Relaxed point defects in Mg2C (Fm-3m)

Each is one defect in a periodic cell, named by the atoms that it adds and removes. Nearby atoms may have rearranged, and its site needn't be the most stable one. Unless it was free, the lattice is the bulk crystal's, which may come from another functional.

Mg in place of one C atom (C19Mg41, charge -1, atomic moments summing to 0.3 μB), loosely relaxed in r2SCAN:
60
Lattice="-2.7109 5.4218 8.1328 8.1328 5.4218 2.7109 -8.1328 5.4218 -2.7109" pbc="T T T"
Mg -6.667 6.889 -1.268
C -2.808 2.787 -0.002
C -0.014 5.423 -0.002
C -2.804 8.055 -0.002
C -5.416 5.424 0.058
Mg -4.103 4.079 1.333
Mg -1.386 4.082 1.339
Mg -4.102 6.771 1.332
Mg -1.387 6.754 1.338
Mg -4.146 9.486 1.344
Mg 1.318 4.09 1.359
Mg 4.014 4.074 1.361
Mg -6.803 6.779 1.395
Mg 1.316 6.76 1.36
Mg 4.015 6.773 1.361
Mg -1.513 9.38 1.426
Mg 1.469 9.382 1.444
C -2.715 5.423 2.704
C 2.681 5.423 2.697
Mg 8.119 5.423 2.709
C -5.435 8.136 2.707
C -2.783 10.847 2.746
C -0.017 2.755 2.763
C -0.018 8.09 2.762
Mg -1.373 4.072 4.04
Mg -4.069 6.781 4.019
Mg -1.374 6.774 4.041
Mg -9.354 9.388 3.989
Mg 1.31 4.072 4.076
Mg 1.307 6.768 4.075
Mg 3.985 6.788 4.055
Mg 6.614 6.878 4.139
Mg -6.725 9.481 4.073
Mg -4.047 9.499 4.053
Mg -1.365 9.496 4.088
Mg 1.33 9.486 4.109
Mg -4.049 12.195 4.053
Mg -1.365 12.198 4.088
C 0.044 5.421 5.382
C 2.696 8.133 5.421
C -2.721 8.179 5.366
C -5.42 10.845 5.431
C -0.024 10.845 5.424
C -2.722 13.513 5.365
Mg -4.206 6.888 6.685
Mg -1.225 6.887 6.702
Mg 4.064 9.489 6.733
Mg 1.407 6.784 6.784
Mg -6.753 9.494 6.767
Mg -4.055 9.51 6.768
Mg -1.352 9.512 6.791
Mg 1.364 9.498 6.796
Mg -6.754 12.193 6.768
Mg -4.057 12.18 6.77
Mg -1.354 12.186 6.788
Mg 1.363 12.19 6.795
C 0.065 8.213 8.13
C 2.677 10.845 8.071
C 0.069 13.481 8.13
Mg 3.928 9.38 9.396

One C vacancy (C47Mg96, charge +2), relaxed in r2SCAN:
143
Lattice="5.4218 -10.8437 -5.4218 -5.4218 -5.4218 -10.8437 2.7109 10.8437 -8.1328" pbc="T T T"
Mg 1.345 -9.49 -20.326
Mg 1.356 -6.773 -20.282
Mg 1.357 -4.072 -20.284
Mg 4.06 -4.069 -20.285
Mg 1.347 -1.355 -20.327
C 0.002 -8.124 -18.972
C 2.708 -5.418 -18.954
C 0.001 -2.72 -18.974
Mg 1.345 -12.15 -17.62
Mg 1.351 -9.459 -17.618
Mg 1.353 -6.765 -17.591
Mg -1.357 -4.077 -17.622
Mg 1.351 -4.059 -17.592
Mg 4.062 -4.07 -17.596
Mg -1.353 -1.38 -17.622
Mg 1.355 -1.354 -17.62
Mg 4.063 -1.364 -17.622
Mg -1.359 1.308 -17.625
Mg 1.358 1.353 -17.614
Mg -1.273 3.983 -17.536
C -0.002 -10.823 -16.265
C 2.708 -8.124 -16.259
C -0.004 -5.415 -16.251
C 2.711 -2.707 -16.255
C -0.008 -0.001 -16.269
C -2.712 2.717 -16.27
Mg 6.696 -1.442 -14.991
Mg -1.352 -12.155 -14.914
Mg 1.351 -12.15 -14.917
Mg -1.35 -9.465 -14.912
Mg 1.36 -9.461 -14.908
Mg -1.351 -6.771 -14.91
Mg 1.36 -6.762 -14.896
Mg 4.067 -6.78 -14.896
Mg -1.351 -4.053 -14.912
Mg 1.357 -4.062 -14.893
Mg 4.067 -4.071 -14.902
Mg -1.363 -1.351 -14.917
Mg 1.334 -1.356 -14.912
Mg 4.021 -1.354 -14.904
Mg 4.022 1.349 -14.905
Mg -1.359 1.357 -14.909
Mg 1.332 1.352 -14.909
Mg -1.365 4.073 -14.861
Mg 1.353 4.057 -14.906
C -0.001 -13.561 -13.561
C 2.709 -10.842 -13.563
C -0.005 -2.711 -13.553
C -2.72 0.007 -13.559
C 2.691 -0.001 -13.557
C -0.011 2.714 -13.554
C 2.709 5.424 -13.55
C 0.004 -8.123 -13.549
C -2.716 -5.42 -13.548
C 2.726 -5.416 -13.544
C 5.431 -2.708 -13.549
Mg -3.98 -6.861 -12.284
Mg -3.981 -3.982 -12.285
Mg 1.366 -12.193 -12.2
Mg -1.348 -9.489 -12.206
Mg 1.36 -9.486 -12.201
Mg 4.07 -9.489 -12.226
Mg -1.305 -6.771 -12.195
Mg 1.384 -6.775 -12.194
Mg 4.084 -6.781 -12.196
Mg -1.308 -4.068 -12.197
Mg 1.382 -4.065 -12.194
Mg 4.076 -4.072 -12.182
Mg -1.364 -1.351 -12.216
Mg 1.33 -1.358 -12.204
Mg 4.019 -1.355 -12.201
Mg 4.016 1.348 -12.203
Mg -1.372 1.358 -12.202
Mg 1.327 1.352 -12.203
Mg -1.358 4.065 -12.172
Mg 1.351 4.062 -12.196
Mg 4.059 4.066 -12.191
Mg 1.345 6.77 -12.198
Mg 6.693 -1.442 -12.112
Mg 6.692 1.437 -12.114
C -0.014 -0.007 -10.854
C 5.427 -0.003 -10.85
C 0.002 -10.847 -10.847
C -2.716 -8.127 -10.844
C 2.722 -8.137 -10.843
C 0.02 -5.422 -10.841
C 5.431 -5.431 -10.838
C -2.719 -2.716 -10.849
C 2.716 -2.713 -10.845
C 2.708 2.699 -10.849
C 0.003 5.419 -10.834
Mg 1.359 -9.481 -9.492
Mg 4.076 -9.496 -9.537
Mg -1.31 -6.772 -9.492
Mg 1.379 -6.775 -9.489
Mg 4.07 -6.78 -9.488
Mg -1.31 -4.07 -9.494
Mg 1.377 -4.067 -9.486
Mg 4.075 -4.073 -9.48
Mg -1.355 -1.352 -9.496
Mg 1.354 -1.361 -9.505
Mg 4.063 -1.371 -9.485
Mg 1.352 1.339 -9.501
Mg 4.062 1.348 -9.487
Mg -1.356 1.356 -9.502
Mg 1.351 4.038 -9.489
Mg 4.062 4.042 -9.486
Mg 1.36 6.727 -9.481
Mg 4.064 6.731 -9.483
Mg -3.985 -3.98 -9.407
C 2.72 -10.847 -8.127
C 0 -8.133 -8.132
C 5.423 -8.141 -8.128
C -2.719 -5.42 -8.137
C 2.72 -5.422 -8.129
C 0.001 -2.717 -8.142
C 2.716 -0.008 -8.147
C 0.003 2.7 -8.139
C 2.713 5.4 -8.133
Mg 3.984 -9.405 -6.861
Mg 1.354 -6.776 -6.784
Mg 4.07 -6.731 -6.772
Mg -1.352 -4.059 -6.776
Mg 1.356 -4.069 -6.777
Mg 4.064 -4.043 -6.776
Mg -1.35 -1.354 -6.801
Mg 1.36 -1.364 -6.806
Mg 4.068 -1.346 -6.776
Mg 1.358 1.341 -6.806
Mg 1.36 4.036 -6.779
Mg 1.366 6.727 -6.777
C 2.716 -8.139 -5.421
C -2.711 -2.712 -5.421
C 2.71 -2.704 -5.424
C 0.003 -0.005 -5.444
C 2.71 2.701 -5.425
Mg 1.365 -4.068 -4.071
Mg -1.349 -1.355 -4.112
Mg 1.355 -1.351 -4.114
Mg 1.355 1.35 -4.116
Mg 1.367 4.066 -4.071
C 2.711 -5.423 -2.711
C 0.002 -2.706 -2.704

One Mg vacancy (C48Mg95, charge -2), relaxed in r2SCAN:
143
Lattice="5.4218 -10.8437 -5.4218 -5.4218 -5.4218 -10.8437 2.7109 10.8437 -8.1328" pbc="T T T"
Mg 1.736 -4.066 -23.045
C 2.621 -2.622 -21.599
Mg 4.071 -4.066 -20.718
Mg 1.387 -6.753 -20.361
Mg 1.297 -9.465 -20.327
Mg 1.347 -4.025 -20.323
Mg 1.328 -1.312 -20.306
C 2.693 -5.443 -18.997
C -0.02 -2.691 -18.956
C 2.703 0.017 -18.962
Mg 4.064 -4.068 -17.825
Mg 1.384 -12.197 -17.635
Mg 1.376 -9.492 -17.619
Mg 1.34 -6.788 -17.647
Mg 1.355 -4.077 -17.613
Mg -1.358 -4.025 -17.627
Mg 1.356 -1.359 -17.612
Mg 4.073 -1.36 -17.613
Mg -1.357 -1.265 -17.621
Mg 1.351 1.352 -17.622
Mg -1.358 1.535 -17.621
Mg -1.358 4.415 -17.624
C -0.01 -10.867 -16.281
C 2.722 -8.158 -16.27
C -0.004 -5.435 -16.266
C 2.704 -2.717 -16.291
C -0.001 0.019 -16.259
C 5.406 -0.01 -16.285
C -2.731 2.735 -16.257
C 2.729 2.695 -16.261
C -2.71 -2.692 -16.245
C 0.089 5.33 -16.18
Mg 4.066 -4.069 -15.019
Mg 6.747 -1.385 -14.954
Mg 1.358 -12.544 -14.911
Mg -1.365 -12.196 -14.875
Mg 1.354 -9.669 -14.909
Mg -1.352 -9.491 -14.925
Mg 1.358 -6.871 -14.927
Mg -1.348 -6.788 -14.885
Mg 4.063 -6.78 -14.902
Mg -1.361 -4.076 -14.919
Mg 1.353 -4.113 -14.908
Mg -1.36 -1.358 -14.921
Mg 1.352 -1.382 -14.912
Mg 4.054 -1.355 -14.902
Mg 1.339 1.332 -14.897
Mg -1.389 1.353 -14.913
Mg 4.055 1.363 -14.907
Mg 1.396 4.029 -14.885
Mg -1.312 4.062 -14.901
C 0.003 -8.164 -13.564
C 2.705 -5.446 -13.571
C 0.019 -2.712 -13.576
C 5.401 -2.732 -13.577
C 8.041 -0.089 -13.647
C -2.708 0.016 -13.573
C 2.733 -0.012 -13.556
C 2.727 -10.87 -13.543
C -2.696 -5.437 -13.533
C 0.022 2.697 -13.536
C 2.729 5.413 -13.543
Mg 4.068 -4.076 -12.26
Mg 1.317 -12.201 -12.188
Mg -1.353 -9.453 -12.206
Mg 1.361 -9.495 -12.204
Mg 4.073 -9.518 -12.198
Mg -4.107 -6.78 -12.211
Mg 1.325 -6.792 -12.22
Mg 4.05 -6.793 -12.183
Mg -1.389 -6.75 -12.171
Mg 1.364 -4.083 -12.196
Mg -1.348 -4.029 -12.212
Mg 1.361 -1.362 -12.2
Mg 4.057 -1.358 -12.188
Mg 6.766 -1.357 -12.241
Mg -1.33 -1.323 -12.225
Mg -1.299 1.37 -12.2
Mg 1.459 1.35 -12.17
Mg 4.266 1.355 -12.198
Mg -1.366 4.071 -12.189
Mg 1.351 4.064 -12.191
Mg 4.059 4.067 -12.208
Mg 1.351 6.783 -12.197
Mg -4.069 -4.066 -11.816
C -2.706 -8.106 -10.856
C -0.023 -5.44 -10.867
C 5.402 -5.421 -10.852
C 2.691 -2.708 -10.858
C -2.621 -2.62 -10.935
C 0.004 5.406 -10.861
C 2.7 8.118 -10.863
C 2.709 -8.136 -10.848
C 0.034 0.013 -10.839
C 5.44 -0.019 -10.824
C 2.733 2.718 -10.826
C 5.408 5.44 -10.835
Mg 1.352 -9.493 -9.486
Mg 4.069 -9.48 -9.495
Mg -1.349 -6.785 -9.453
Mg 1.36 -6.775 -9.505
Mg 4.061 -6.766 -9.462
Mg -1.741 -4.068 -9.491
Mg 1.153 -4.067 -9.488
Mg 3.958 -4.066 -9.519
Mg -1.333 -1.356 -9.522
Mg 1.381 -1.36 -9.484
Mg 4.097 -1.363 -9.471
Mg -1.359 1.352 -9.484
Mg 4.059 1.352 -9.492
Mg 1.354 4.057 -9.49
Mg 4.056 4.064 -9.49
Mg 1.353 6.762 -9.485
Mg 4.069 6.775 -9.487
Mg 1.355 1.35 -9.435
C 5.4 -8.113 -8.112
C 2.682 -5.418 -8.144
C -0.02 -2.692 -8.116
C 5.402 -2.717 -8.128
C 2.712 0.005 -8.113
C -0.001 2.712 -8.119
C 2.697 5.44 -8.134
Mg 4.052 -9.524 -6.785
Mg 1.386 -6.767 -6.79
Mg -1.344 -4.11 -6.771
Mg 1.366 -4.054 -6.784
Mg 4.077 -4.083 -6.801
Mg -1.384 -1.385 -6.806
Mg 4.049 -1.351 -6.76
Mg 1.329 -1.343 -6.777
Mg 1.347 4.07 -6.781
Mg 1.359 6.78 -6.77
Mg 4.092 -6.8 -6.749
Mg 1.356 1.365 -6.668
C -2.698 -2.7 -5.452
C 2.736 -8.118 -5.434
C 2.709 -2.71 -5.423
C 0.005 0.006 -5.397
Mg 1.349 -4.069 -4.065
Mg -1.346 -1.345 -4.102
Mg 1.365 -1.349 -4.075
Mg 1.347 4.076 -4.079
Mg 1.35 1.362 -3.864
